Relaxed crystal structures

Bi3SbSe6 (R3m), relaxed in r2SCAN+rVV10:
{"group": "R3m", "cell": {"a": 4.115, "c": 58.54}, "sites": [["Se", "3a", 0, 0, 0], ["Bi", "3a", 0, 0, 0.6999], ["Se", "3a", 0, 0, 0.3933], ["Se", "3a", 0, 0, 0.1079], ["Sb", "3a", 0, 0, 0.8001], ["Se", "3a", 0, 0, 0.4984], ["Bi", "3a", 0, 0, 0.1983], ["Se", "3a", 0, 0, 0.8918], ["Se", "3a", 0, 0, 0.6066], ["Bi", "3a", 0, 0, 0.3001]]}
